Relaxed surfaces of Ta14Re16Ti4Bi4K (P4/mmm)

Miller indices refer to the conventional cell with roughly a = 4.5 Å, c = 35.4 Å. A slab's termination, or an adsorbate's site, needn't be the most stable one. Unless it was free, the lattice is the bulk crystal's, which may come from another functional.

A (001) slab (8 Bi, 2 K, 32 Re, 28 Ta and 8 Ti atoms), relaxed in r2SCAN:
78
Lattice="6.3951 0 0 0 6.3951 0 0 0 50.7787" pbc="T T F"
K 0 0 8.081
Bi 1.608 1.608 10.78
Bi 4.787 1.608 10.78
Bi 1.608 4.787 10.78
Bi 4.787 4.787 10.78
Ti 0 0 12.826
Ti 3.198 0 12.829
Ti 0 3.198 12.829
Ti 3.198 3.198 12.822
Re 1.599 1.599 14.265
Re 4.796 1.599 14.265
Re 1.599 4.796 14.265
Re 4.796 4.796 14.265
Ta 0 0 15.855
Ta 3.198 0 15.855
Ta 0 3.198 15.855
Ta 3.198 3.198 15.854
Re 1.599 1.599 17.444
Re 4.796 1.599 17.444
Re 1.599 4.796 17.444
Re 4.796 4.796 17.444
Ta 0 0 19.027
Ta 3.198 0 19.027
Ta 0 3.198 19.027
Ta 3.198 3.198 19.026
Re 1.599 1.599 20.616
Re 4.796 1.599 20.616
Re 1.599 4.796 20.616
Re 4.796 4.796 20.616
Ta 0 0 22.207
Ta 3.198 0 22.207
Ta 0 3.198 22.207
Ta 3.198 3.198 22.207
Re 1.599 1.599 23.798
Re 4.796 1.599 23.798
Re 1.599 4.796 23.798
Re 4.796 4.796 23.798
Ta 0 0 25.389
Ta 3.198 0 25.389
Ta 0 3.198 25.389
Ta 3.198 3.198 25.389
Re 1.599 1.599 26.98
Re 4.796 1.599 26.98
Re 1.599 4.796 26.98
Re 4.796 4.796 26.98
Ta 0 0 28.572
Ta 3.198 0 28.572
Ta 0 3.198 28.572
Ta 3.198 3.198 28.572
Re 1.599 1.599 30.163
Re 4.796 1.599 30.163
Re 1.599 4.796 30.163
Re 4.796 4.796 30.163
Ta 0 0 31.752
Ta 3.198 0 31.752
Ta 0 3.198 31.752
Ta 3.198 3.198 31.752
Re 1.599 1.599 33.335
Re 4.796 1.599 33.335
Re 1.599 4.796 33.335
Re 4.796 4.796 33.335
Ta 0 0 34.924
Ta 3.198 0 34.924
Ta 0 3.198 34.924
Ta 3.198 3.198 34.923
Re 1.599 1.599 36.514
Re 4.796 1.599 36.514
Re 1.599 4.796 36.514
Re 4.796 4.796 36.514
Ti 3.198 0 37.95
Ti 0 3.198 37.95
Ti 0 0 37.957
Ti 3.198 3.198 37.952
Bi 1.59 1.59 39.998
Bi 4.805 1.59 39.998
Bi 1.59 4.805 39.998
Bi 4.805 4.805 39.998
K 3.198 3.198 42.698

A (100) slab (12 Bi, 3 K, 48 Re, 42 Ta and 12 Ti atoms), relaxed in r2SCAN with the first 39 atoms held:
117
Lattice="4.522 0 0 0 35.2187 0 0 0 26.865" pbc="T T F"
Ta 0 0 12.302
Re 2.261 1.59 12.302
Ta 0 3.183 12.302
Re 2.261 4.772 12.302
Ta 0 6.363 12.302
Re 2.261 7.942 12.302
Ta 0 9.535 12.302
Re 2.261 11.12 12.302
Ti 0 12.568 12.302
Bi 2.261 14.615 12.302
K 0 17.609 12.302
Bi 2.261 20.604 12.302
Ti 0 22.651 12.302
Re 2.261 24.099 12.302
Ta 0 25.684 12.302
Re 2.261 27.277 12.302
Ta 0 28.856 12.302
Re 2.261 30.447 12.302
Ta 0 32.036 12.302
Re 2.261 33.629 12.302
Ta 2.261 0 14.563
Re 0 1.59 14.563
Ta 2.261 3.183 14.563
Re 0 4.772 14.563
Ta 2.261 6.363 14.563
Re 0 7.942 14.563
Ta 2.261 9.534 14.563
Re 0 11.12 14.563
Ti 2.261 12.563 14.563
Bi 0 14.615 14.563
Bi 0 20.604 14.563
Ti 2.261 22.656 14.563
Re 0 24.099 14.563
Ta 2.261 25.685 14.563
Re 0 27.277 14.563
Ta 2.261 28.856 14.563
Re 0 30.447 14.563
Ta 2.261 32.036 14.563
Re 0 33.629 14.563
Bi 2.261 13.57 6.668
Bi 2.261 21.649 6.668
K 0 17.609 7.617
Ti 0 12.381 7.741
Ti 0 22.838 7.741
Ta 0 0 7.822
Ta 0 3.156 7.821
Ta 0 6.3 7.825
Ta 0 9.422 7.843
Ta 0 25.797 7.843
Ta 0 28.918 7.825
Ta 0 32.062 7.821
Re 2.261 1.58 7.91
Re 2.261 4.736 7.909
Re 2.261 7.882 7.928
Re 2.261 10.986 7.87
Re 2.261 24.232 7.87
Re 2.261 27.336 7.928
Re 2.261 30.482 7.909
Re 2.261 33.639 7.91
Bi 0 14.487 9.761
Bi 0 20.732 9.761
Ti 2.261 12.527 9.884
Ti 2.261 22.691 9.884
Ta 2.261 0 10.033
Ta 2.261 3.166 10.033
Ta 2.261 6.322 10.035
Re 0 11.058 10.039
Re 0 24.16 10.039
Ta 2.261 28.897 10.035
Ta 2.261 32.052 10.033
Re 0 1.584 10.055
Re 0 4.749 10.056
Re 0 7.903 10.07
Ta 2.261 9.47 10.063
Ta 2.261 25.748 10.063
Re 0 27.315 10.07
Re 0 30.47 10.056
Re 0 33.635 10.055
Ta 0 0 16.832
Re 2.261 1.583 16.809
Ta 0 3.162 16.831
Re 2.261 4.745 16.808
Ta 0 6.314 16.827
Re 2.261 7.896 16.792
Ta 0 9.46 16.798
Re 2.261 11.054 16.832
Re 2.261 24.165 16.832
Ta 0 25.759 16.798
Re 2.261 27.322 16.792
Ta 0 28.905 16.827
Re 2.261 30.474 16.808
Ta 0 32.056 16.831
Re 2.261 33.636 16.809
Ti 0 12.516 16.999
Ti 0 22.703 16.999
Bi 2.261 14.422 17.156
K 0 17.609 17.152
Bi 2.261 20.797 17.156
Re 0 7.86 18.937
Re 0 27.358 18.937
Ta 2.261 0 19.043
Re 0 1.577 18.955
Ta 2.261 3.151 19.046
Re 0 4.726 18.956
Ta 2.261 6.286 19.04
Ta 2.261 9.396 19.027
Re 0 10.942 18.994
Re 0 24.277 18.994
Ta 2.261 25.823 19.027
Ta 2.261 28.932 19.04
Re 0 30.493 18.956
Ta 2.261 32.068 19.046
Re 0 33.642 18.955
Ti 2.261 12.333 19.176
Ti 2.261 22.886 19.176
Bi 0 13.406 20.345
Bi 0 21.812 20.345

A (001) slab (4 Bi, 1 K, 16 Re, 14 Ta and 4 Ti atoms), relaxed in r2SCAN with the first 30 atoms held:
39
Lattice="4.522 0 0 0 4.522 0 0 0 47.7843" pbc="T T F"
Ti 0 0 12.821
Ti 2.261 2.261 12.827
Re 2.261 0 14.27
Re 0 2.261 14.27
Ta 0 0 15.855
Ta 2.261 2.261 15.855
Re 2.261 0 17.448
Re 0 2.261 17.448
Ta 0 0 19.027
Ta 2.261 2.261 19.027
Re 2.261 0 20.618
Re 0 2.261 20.618
Ta 0 0 22.207
Ta 2.261 2.261 22.207
Re 2.261 0 23.8
Re 0 2.261 23.8
Ta 0 0 25.389
Ta 2.261 2.261 25.389
Re 2.261 0 26.979
Re 0 2.261 26.979
Ta 0 0 28.572
Ta 2.261 2.261 28.572
Re 2.261 0 30.161
Re 0 2.261 30.161
Ta 0 0 31.752
Ta 2.261 2.261 31.752
Re 2.261 0 33.331
Re 0 2.261 33.331
Ta 0 0 34.924
Ta 2.261 2.261 34.923
K 0 0 7.898
Bi 2.261 0 10.795
Bi 0 2.261 10.795
Re 2.261 0 36.514
Re 0 2.261 36.514
Ti 0 0 37.944
Ti 2.261 2.261 37.944
Bi 2.261 0 40.054
Bi 0 2.261 40.054

A (101) slab (12 Bi, 3 K, 48 Re, 42 Ta and 12 Ti atoms), relaxed in r2SCAN with the first 57 atoms held:
117
Lattice="4.522 0 0 0 35.5078 0 0 0 30.4954" pbc="T T F"
Re 0 0.713 12.086
Ta 2.261 2.293 12.289
Bi 2.261 19.86 12.265
Re 0 3.869 12.492
Ti 0 21.89 12.526
Ta 2.261 5.447 12.694
Re 2.261 23.327 12.71
Re 0 7.013 12.895
Ta 0 24.899 12.912
Ta 2.261 8.593 13.098
Re 2.261 26.479 13.115
Re 0 10.165 13.3
Ta 0 28.045 13.316
Ti 2.261 11.597 13.484
Re 2.261 29.623 13.519
Bi 0 13.632 13.745
Ta 0 31.199 13.721
Re 2.261 32.779 13.924
Ta 0 34.356 14.126
Re 2.261 0.425 14.329
Ta 0 2.005 14.532
Bi 0 19.572 14.508
Re 2.261 3.581 14.734
Ti 2.261 21.608 14.769
Ta 0 5.159 14.937
Re 0 23.039 14.953
Re 2.261 6.725 15.138
Ta 2.261 24.612 15.155
Ta 0 8.305 15.341
Re 0 26.191 15.358
Re 2.261 9.877 15.543
Ta 2.261 27.757 15.559
Ti 0 11.314 15.727
Re 0 29.335 15.761
Bi 2.261 13.344 15.988
Ta 2.261 30.911 15.964
Re 0 32.491 16.167
K 0 16.314 16.369
Ta 2.261 34.068 16.369
Re 0 0.137 16.571
Ta 2.261 1.717 16.774
Bi 2.261 19.284 16.75
Re 0 3.293 16.977
Ti 0 21.315 17.011
Ta 2.261 4.871 17.179
Re 2.261 22.751 17.195
Re 0 6.437 17.38
Ta 0 24.323 17.397
Ta 2.261 8.017 17.583
Re 2.261 25.903 17.6
Re 0 9.589 17.785
Ta 0 27.469 17.801
Ti 2.261 11.021 17.969
Re 2.261 29.047 18.004
Bi 0 13.056 18.23
Ta 0 30.623 18.206
Re 2.261 32.203 18.409
Bi 2.261 21.832 6.66
Ti 0 22.745 7.954
Re 2.261 24.092 8.333
Ta 0 25.622 8.498
Re 2.261 27.131 8.787
Ta 0 28.702 8.888
Re 2.261 30.24 9.169
Ta 0 31.815 9.28
Re 2.261 33.368 9.57
Bi 0 20.454 9.725
Ta 0 34.947 9.681
Re 2.261 1.002 9.973
Ta 0 2.58 10.087
Ti 2.261 22.272 10.117
Re 2.261 4.142 10.381
Ta 0 5.718 10.493
Bi 2.261 13.19 10.463
Re 0 23.685 10.46
Ta 2.261 25.265 10.706
Re 2.261 7.291 10.792
Ta 0 8.853 10.915
Re 0 26.814 10.91
K 0 16.205 11.104
Ta 2.261 28.389 11.079
Re 2.261 10.425 11.187
Ti 0 11.844 11.331
Re 0 29.944 11.297
Ta 2.261 31.518 11.474
Re 0 33.082 11.696
Ta 2.261 34.658 11.873
Ta 0 33.767 18.622
Re 2.261 35.343 18.799
Ta 0 1.4 19.022
Re 2.261 2.975 19.199
Ti 2.261 21.072 19.174
Re 0 22.496 19.308
Ta 0 4.53 19.418
Re 2.261 6.104 19.585
Ta 2.261 24.061 19.581
Re 0 25.626 19.704
Ta 0 7.654 19.789
Re 2.261 9.228 20.028
Bi 0 19.728 20.032
Ta 2.261 27.198 20.001
Re 0 28.776 20.114
Ti 0 10.664 20.379
Ta 2.261 30.337 20.407
Re 0 31.917 20.522
Bi 2.261 12.525 20.811
Ta 2.261 33.478 20.814
Re 0 35.058 20.926
K 0 15.346 21.058
Ta 2.261 1.103 21.215
Re 0 2.679 21.327
Ta 2.261 4.217 21.609
Re 0 5.793 21.708
Ta 2.261 7.304 21.992
Re 0 8.84 22.159
Ti 2.261 10.194 22.518
Bi 0 11.103 23.822

A (101) slab (20 Bi, 5 K, 80 Re, 70 Ta and 20 Ti atoms), relaxed in r2SCAN with the first 57 atoms held:
195
Lattice="4.522 0 0 0 35.5078 0 0 0 39.4657" pbc="T T F"
Re 0 0.137 16.571
Ta 2.261 1.717 16.774
Bi 2.261 19.284 16.75
Re 0 3.293 16.977
Ti 0 21.315 17.011
Ta 2.261 4.871 17.179
Re 2.261 22.751 17.195
Re 0 6.437 17.38
Ta 0 24.323 17.397
Ta 2.261 8.017 17.583
Re 2.261 25.903 17.6
Re 0 9.589 17.785
Ta 0 27.469 17.801
Ti 2.261 11.021 17.969
Re 2.261 29.047 18.004
Bi 0 13.056 18.23
Ta 0 30.623 18.206
Re 2.261 32.203 18.409
Ta 0 33.78 18.612
Re 2.261 35.357 18.814
Ta 0 1.429 19.017
Bi 0 18.996 18.993
Re 2.261 3.005 19.219
Ti 2.261 21.032 19.254
Ta 0 4.583 19.422
Re 0 22.463 19.438
Re 2.261 6.149 19.623
Ta 2.261 24.036 19.64
Ta 0 7.729 19.826
Re 0 25.615 19.843
Re 2.261 9.301 20.028
Ta 2.261 27.181 20.044
Ti 0 10.738 20.212
Re 0 28.759 20.246
Ta 2.261 30.335 20.449
Bi 2.261 12.768 20.473
Re 0 31.915 20.652
K 0 15.738 20.854
Ta 2.261 33.492 20.854
Re 0 35.069 21.057
Bi 2.261 18.708 21.235
Ta 2.261 1.141 21.259
Re 0 2.717 21.462
Ti 0 20.739 21.496
Ta 2.261 4.295 21.664
Re 2.261 22.175 21.681
Re 0 5.862 21.866
Ta 0 23.747 21.882
Ta 2.261 7.441 22.068
Re 2.261 25.327 22.085
Re 0 9.014 22.27
Ta 0 26.893 22.286
Ti 2.261 10.445 22.454
Re 2.261 28.471 22.489
Bi 0 12.48 22.715
Ta 0 30.047 22.691
Re 2.261 31.628 22.894
Bi 2.261 21.896 6.625
Ti 0 22.821 7.915
Re 2.261 24.174 8.289
Ta 0 25.692 8.503
Re 2.261 27.183 8.81
Ta 0 28.739 8.925
Re 2.261 30.263 9.199
Ta 0 31.824 9.318
Bi 0 20.443 9.556
Re 2.261 33.367 9.597
Ta 0 34.936 9.712
Re 2.261 0.981 9.991
Ti 2.261 22.341 10.016
Ta 0 2.546 10.107
Bi 2.261 12.933 10.106
Re 2.261 4.097 10.386
Re 0 23.741 10.421
Ta 0 5.644 10.506
K 0 15.876 10.612
Ta 2.261 25.304 10.709
Re 2.261 7.195 10.798
Ta 0 8.714 10.892
Re 0 26.845 10.936
Re 2.261 10.254 11.064
Ti 0 11.649 11.086
Ta 2.261 28.412 11.121
Re 0 29.961 11.334
Ta 2.261 31.529 11.513
Re 0 33.088 11.726
Ta 2.261 34.655 11.905
Bi 2.261 19.932 11.953
Re 0 0.708 12.12
Ta 2.261 2.274 12.301
Ti 0 21.934 12.411
Re 0 3.837 12.522
Ta 2.261 5.395 12.706
Re 2.261 23.334 12.656
Re 0 6.959 12.933
Ta 0 24.909 12.928
Ta 2.261 8.509 13.113
Re 2.261 26.492 13.146
Re 0 10.093 13.245
Ti 2.261 11.551 13.223
Bi 0 13.486 13.338
Ta 0 28.068 13.363
Re 2.261 29.642 13.564
Ta 0 31.217 13.763
Re 2.261 32.789 13.96
Ta 0 34.36 14.156
Bi 0 19.603 14.336
Re 2.261 0.425 14.354
Ta 0 1.996 14.553
Ti 2.261 21.601 14.707
Re 2.261 3.572 14.757
Re 0 23.017 14.92
Ta 0 5.142 14.96
Re 2.261 6.722 15.157
Ta 2.261 24.596 15.155
Ta 0 8.303 15.36
Re 0 26.181 15.365
Re 2.261 9.895 15.514
Ta 2.261 27.759 15.58
Ti 0 11.306 15.664
Bi 2.261 13.269 15.812
Re 0 29.339 15.783
K 0 16.254 16.002
Ta 2.261 30.917 15.985
Re 0 32.495 16.184
Ta 2.261 34.071 16.384
Ta 0 33.201 23.081
Re 2.261 34.778 23.282
Ta 0 0.847 23.481
Re 2.261 2.426 23.683
Bi 0 18.484 23.67
Ti 2.261 20.456 23.808
Ta 0 4.006 23.886
Re 0 21.866 23.951
Re 2.261 5.584 24.102
Ta 2.261 23.458 24.105
Ta 0 7.167 24.313
Re 0 25.041 24.308
Re 2.261 8.744 24.55
Ta 2.261 26.621 24.504
Re 0 28.192 24.708
Ti 0 10.163 24.75
Ta 2.261 29.768 24.912
Bi 2.261 12.15 25.083
Re 0 31.339 25.111
Ta 2.261 32.912 25.309
K 0 15.248 25.512
Re 0 34.484 25.506
Ta 2.261 0.547 25.703
Re 0 2.124 25.902
Ta 2.261 3.697 26.104
Bi 2.261 18.234 26.19
Ti 0 20.196 26.242
Re 2.261 21.671 26.216
Re 0 5.275 26.322
Ta 0 23.253 26.351
Ta 2.261 6.856 26.542
Re 2.261 24.806 26.532
Re 0 8.432 26.821
Ta 0 26.369 26.757
Re 2.261 27.927 26.943
Ti 2.261 9.825 27.083
Ta 0 29.49 27.164
Re 2.261 31.056 27.345
Bi 0 11.754 27.458
Ta 0 32.617 27.56
Re 2.261 34.184 27.739
Ta 0 0.234 27.953
Re 2.261 1.801 28.131
Ta 0 3.351 28.346
Ti 2.261 20.116 28.38
Re 0 21.517 28.394
Re 2.261 4.916 28.532
Ta 2.261 23.051 28.573
Re 0 24.572 28.667
Ta 0 6.457 28.762
Ta 2.261 26.119 28.958
Re 2.261 8.013 29.058
Re 0 27.669 29.079
Bi 0 18.842 29.356
Ta 2.261 29.218 29.358
Ti 0 9.433 29.484
Re 0 30.784 29.474
Ta 2.261 32.334 29.754
Re 0 33.903 29.869
Bi 2.261 11.307 29.977
Ta 2.261 35.443 30.148
Re 0 1.498 30.266
K 0 14.053 30.287
Ta 2.261 3.017 30.544
Re 0 4.576 30.659
Ta 2.261 6.061 30.967
Re 0 7.577 31.191
Ti 2.261 8.924 31.573
Bi 0 9.823 32.89

A (201) slab (20 Bi, 5 K, 80 Re, 70 Ta and 20 Ti atoms), relaxed in r2SCAN with the first 72 atoms held:
195
Lattice="4.522 0 0 0 70.5824 0 0 0 26.6499" pbc="T T F"
Re 2.261 1.297 11.266
Re 0 36.588 11.266
Ta 0 2.887 11.368
Ta 2.261 38.178 11.368
Re 2.261 4.472 11.47
Re 0 39.764 11.47
Ta 0 6.06 11.572
Ta 2.261 41.351 11.572
Re 2.261 7.636 11.673
Re 0 42.927 11.673
Ta 0 9.225 11.775
Ta 2.261 44.516 11.775
Re 2.261 10.807 11.877
Re 0 46.098 11.877
Ti 0 12.252 11.97
Ti 2.261 47.538 11.969
Bi 2.261 14.295 12.101
Bi 0 49.586 12.101
K 0 17.283 12.293
Bi 2.261 20.272 12.485
Bi 0 55.563 12.485
Ti 0 22.314 12.616
Ti 2.261 57.611 12.616
Re 2.261 23.76 12.708
Re 0 59.051 12.708
Ta 0 25.342 12.81
Ta 2.261 60.633 12.81
Re 2.261 26.931 12.912
Re 0 62.222 12.912
Ta 0 28.507 13.013
Ta 2.261 63.798 13.013
Re 2.261 30.095 13.115
Re 0 65.386 13.115
Ta 0 31.68 13.217
Ta 2.261 66.972 13.217
Re 2.261 33.27 13.319
Re 0 68.561 13.319
Ta 0 34.857 13.421
Ta 2.261 70.148 13.421
Re 0 1.152 13.523
Re 2.261 36.443 13.523
Ta 2.261 2.742 13.625
Ta 0 38.033 13.625
Re 0 4.327 13.727
Re 2.261 39.619 13.727
Ta 2.261 5.915 13.829
Ta 0 41.206 13.829
Re 0 7.491 13.93
Re 2.261 42.782 13.93
Ta 2.261 9.08 14.032
Ta 0 44.372 14.032
Re 0 10.662 14.133
Re 2.261 45.953 14.133
Ti 2.261 12.102 14.226
Ti 0 47.399 14.226
Bi 0 14.15 14.357
Bi 2.261 49.442 14.357
K 0 52.43 14.549
Bi 0 20.127 14.741
Bi 2.261 55.418 14.741
Ti 2.261 22.175 14.872
Ti 0 57.461 14.872
Re 0 23.615 14.965
Re 2.261 58.906 14.965
Ta 2.261 25.197 15.066
Ta 0 60.488 15.066
Re 0 26.786 15.168
Re 2.261 62.078 15.168
Ta 2.261 28.362 15.27
Ta 0 63.653 15.27
Re 0 29.95 15.371
Re 2.261 65.241 15.371
Bi 2.261 21.919 6.68
K 0 19.255 6.8
Bi 0 57.092 6.849
Ti 0 22.855 8.021
Ti 2.261 58.103 8.072
Re 2.261 24.225 8.277
Re 0 59.495 8.309
Ta 0 25.774 8.374
Ta 2.261 61.047 8.369
Ta 0 28.881 8.548
Ta 2.261 64.162 8.55
Re 2.261 27.295 8.561
Re 0 62.582 8.558
Re 2.261 30.428 8.738
Ta 0 32.009 8.746
Re 0 65.717 8.738
Ta 2.261 67.297 8.746
Bi 0 13.625 8.873
Re 2.261 33.577 8.942
Ta 0 35.165 8.949
Bi 2.261 48.979 8.918
Re 0 68.866 8.942
Ta 2.261 70.454 8.949
Re 0 1.451 9.144
Re 2.261 36.745 9.144
Ta 2.261 3.036 9.152
Ta 0 38.329 9.153
Re 0 4.609 9.348
Re 2.261 39.906 9.348
Ta 2.261 6.188 9.354
Ta 0 41.48 9.353
K 0 52.094 9.482
Re 0 7.77 9.558
Ta 2.261 9.34 9.576
Re 2.261 43.069 9.56
Ta 0 44.636 9.579
Re 2.261 46.218 9.75
Re 0 10.91 9.756
Ti 2.261 12.345 9.799
Ti 0 47.643 9.806
Bi 0 20.638 10.003
Bi 2.261 55.853 9.971
Ti 2.261 22.55 10.166
Ti 0 57.815 10.202
Re 0 23.972 10.437
Re 2.261 59.267 10.458
Ta 2.261 25.567 10.587
Ta 0 60.854 10.586
Re 0 27.121 10.692
Re 2.261 62.413 10.69
Ta 2.261 28.71 10.757
Ta 0 63.998 10.757
Re 0 30.271 10.877
Re 2.261 65.562 10.876
Ta 2.261 31.858 10.956
Ta 0 67.147 10.956
Re 0 33.43 11.079
Re 2.261 68.72 11.078
Ta 2.261 35.015 11.156
Ta 0 70.305 11.156
Ta 2.261 31.53 15.483
Ta 0 66.823 15.483
Re 0 33.116 15.559
Re 2.261 68.409 15.559
Ta 2.261 34.694 15.682
Ta 0 69.988 15.682
Re 2.261 0.991 15.761
Re 0 36.28 15.761
Ta 0 2.565 15.886
Ta 2.261 37.852 15.886
Re 2.261 4.15 15.965
Re 0 39.439 15.965
Ta 0 5.715 16.084
Ta 2.261 41 16.083
Re 2.261 7.3 16.152
Re 0 42.59 16.15
Ta 0 8.859 16.256
Ta 2.261 44.142 16.256
Re 2.261 10.446 16.384
Re 0 45.742 16.398
Ti 0 11.898 16.64
Ti 2.261 47.162 16.657
Bi 2.261 13.859 16.871
Bi 0 49.015 16.9
Ti 0 22.065 17.029
Ti 2.261 57.371 17.042
Re 2.261 23.493 17.09
Re 0 58.809 17.081
Ta 0 25.077 17.262
Re 2.261 26.643 17.282
Ta 2.261 60.375 17.268
Re 0 61.946 17.284
K 0 17.664 17.395
Ta 0 28.231 17.489
Re 2.261 29.804 17.496
Ta 2.261 63.525 17.488
Re 0 65.102 17.496
Ta 0 31.382 17.69
Re 2.261 32.967 17.694
Ta 2.261 66.677 17.69
Re 0 68.264 17.694
Re 0 0.845 17.897
Bi 2.261 20.745 17.94
Ta 0 34.546 17.887
Re 2.261 36.131 17.897
Ta 2.261 69.841 17.886
Bi 0 56.101 17.967
Ta 2.261 2.415 18.095
Re 0 3.994 18.103
Ta 0 37.7 18.095
Re 2.261 39.278 18.103
Ta 2.261 5.55 18.293
Re 0 7.131 18.283
Ta 0 40.83 18.291
Re 2.261 42.407 18.282
Ta 2.261 8.666 18.473
Re 0 10.217 18.532
Ta 0 43.936 18.48
Re 2.261 45.477 18.545
Ti 2.261 11.609 18.769
Ti 0 46.849 18.845
Bi 0 12.622 19.991
Bi 2.261 47.788 20.126

A (201) slab (20 Bi, 5 K, 80 Re, 70 Ta and 20 Ti atoms), relaxed in r2SCAN with the first 79 atoms held:
195
Lattice="4.522 0 0 0 70.5824 0 0 0 28.7144" pbc="T T F"
K 0 52.43 12.101
Bi 0 20.127 12.293
Bi 2.261 55.418 12.293
Ti 2.261 22.175 12.424
Ti 0 57.461 12.424
Re 0 23.615 12.517
Re 2.261 58.906 12.517
Ta 2.261 25.197 12.618
Ta 0 60.488 12.618
Re 0 26.786 12.72
Re 2.261 62.078 12.72
Ta 2.261 28.362 12.821
Ta 0 63.653 12.821
Re 0 29.95 12.923
Re 2.261 65.241 12.923
Ta 2.261 31.535 13.025
Ta 0 66.827 13.025
Re 0 33.125 13.127
Re 2.261 68.417 13.127
Ta 2.261 34.712 13.229
Ta 0 70.003 13.229
Re 2.261 1.007 13.331
Re 0 36.298 13.331
Ta 0 2.597 13.433
Ta 2.261 37.888 13.433
Re 2.261 4.183 13.535
Re 0 39.474 13.535
Ta 0 5.77 13.637
Ta 2.261 41.061 13.637
Re 2.261 7.346 13.738
Re 0 42.637 13.738
Ta 0 8.936 13.84
Ta 2.261 44.226 13.84
Re 2.261 10.517 13.941
Re 0 45.809 13.941
Ti 0 11.963 14.034
Ti 2.261 47.249 14.034
Bi 2.261 14.006 14.165
Bi 0 49.297 14.165
K 0 16.994 14.357
Bi 2.261 19.982 14.549
Bi 0 55.273 14.549
Ti 0 22.025 14.68
Ti 2.261 57.321 14.681
Re 2.261 23.47 14.773
Re 0 58.761 14.773
Ta 0 25.052 14.875
Ta 2.261 60.344 14.875
Re 2.261 26.641 14.977
Re 0 61.933 14.977
Ta 0 28.217 15.078
Ta 2.261 63.509 15.078
Re 2.261 29.805 15.18
Re 0 65.096 15.18
Ta 0 31.391 15.281
Ta 2.261 66.682 15.281
Re 2.261 32.981 15.384
Re 0 68.272 15.384
Ta 0 34.567 15.485
Ta 2.261 69.858 15.485
Re 0 0.862 15.587
Re 2.261 36.153 15.587
Ta 2.261 2.452 15.689
Ta 0 37.743 15.689
Re 0 4.038 15.791
Re 2.261 39.329 15.791
Ta 2.261 5.625 15.893
Ta 0 40.917 15.893
Re 0 7.201 15.994
Re 2.261 42.492 15.994
Ta 2.261 8.79 16.096
Ta 0 44.082 16.096
Re 0 10.373 16.198
Re 2.261 45.664 16.198
Ti 2.261 11.813 16.29
Ti 0 47.109 16.291
Bi 0 13.861 16.422
Bi 2.261 49.152 16.422
K 0 52.14 16.614
Bi 0 21.731 6.568
Ti 2.261 22.705 7.827
Re 0 24.078 8.104
Ta 2.261 25.624 8.173
Bi 0 48.416 8.251
Re 0 27.149 8.361
Ta 2.261 28.728 8.358
Re 0 30.278 8.542
Ta 2.261 31.856 8.554
Re 0 33.42 8.745
Ta 2.261 34.999 8.758
Re 0 36.567 8.947
Ta 2.261 38.143 8.958
Re 0 39.709 9.148
Ta 2.261 41.27 9.164
Bi 0 56.438 9.286
Re 0 42.834 9.369
Ta 2.261 44.372 9.375
Ti 2.261 47.309 9.393
Re 0 45.912 9.506
K 0 17.668 9.62
Bi 2.261 20.496 9.697
Ti 0 22.379 9.991
Re 2.261 23.83 10.255
Ti 2.261 57.666 10.269
Ta 0 25.417 10.393
Re 0 59.095 10.404
Ta 2.261 60.676 10.421
Re 2.261 26.975 10.499
Ta 0 28.556 10.565
Re 0 62.229 10.606
Ta 2.261 63.829 10.603
Re 2.261 30.121 10.685
Ta 0 31.702 10.763
Re 0 65.397 10.802
Ta 2.261 66.984 10.803
Re 2.261 33.277 10.886
Ta 0 34.857 10.965
Re 0 68.559 11.004
Ta 2.261 70.147 11.007
Bi 0 13.428 11.065
Re 2.261 36.435 11.089
Re 0 1.141 11.207
Ta 2.261 2.728 11.209
Ta 0 38.013 11.168
Re 2.261 39.591 11.293
Re 0 4.304 11.411
Ta 2.261 5.884 11.415
Ta 0 41.157 11.374
Re 2.261 42.736 11.511
Re 0 7.477 11.624
Ta 2.261 9.039 11.639
Ta 0 44.294 11.605
Ti 0 47.356 11.591
Bi 2.261 49.245 11.551
Re 2.261 45.89 11.669
Re 0 10.618 11.813
Ti 2.261 12.047 11.875
Ti 0 57.234 16.838
Re 2.261 58.662 16.898
Re 0 23.383 17.041
Bi 0 20.003 17.129
Ti 2.261 21.922 17.11
Ta 2.261 24.978 17.111
Ta 0 60.241 17.077
Re 2.261 61.803 17.091
Re 0 26.539 17.204
Ta 2.261 28.116 17.341
Ta 0 63.395 17.299
Re 2.261 64.975 17.303
Re 0 29.685 17.422
Ta 2.261 31.262 17.546
Ta 0 66.551 17.504
Re 2.261 68.139 17.508
Re 0 32.841 17.625
Bi 2.261 55.839 17.614
Re 2.261 0.722 17.711
Ta 2.261 34.418 17.749
Ta 0 69.715 17.707
Re 0 36 17.828
Ta 0 2.296 17.911
Re 2.261 3.885 17.913
Ta 2.261 37.574 17.951
Re 0 39.155 18.029
Ta 0 5.45 18.111
Re 2.261 7.058 18.106
Ta 2.261 40.718 18.148
Re 0 42.303 18.215
Ta 0 8.607 18.288
Re 2.261 10.195 18.324
Ta 2.261 43.858 18.321
Ti 0 11.616 18.44
Re 0 45.454 18.467
Ti 2.261 46.883 18.728
Bi 0 48.7 19.004
Re 2.261 23.347 19.209
Ti 0 21.948 19.288
Ta 0 24.895 19.337
Re 2.261 26.433 19.345
Bi 2.261 12.803 19.523
K 0 15.597 19.501
Ta 0 28 19.549
Re 2.261 29.563 19.566
Ta 0 31.131 19.756
Re 2.261 32.707 19.767
Ta 0 34.276 19.956
Re 2.261 35.855 19.969
Ta 0 37.42 20.161
Re 2.261 38.996 20.172
Bi 2.261 20.764 20.348
Ta 0 40.545 20.354
Re 2.261 42.12 20.353
Ta 0 43.644 20.547
Re 2.261 45.184 20.615
Ti 0 46.547 20.927
Bi 2.261 47.48 22.215
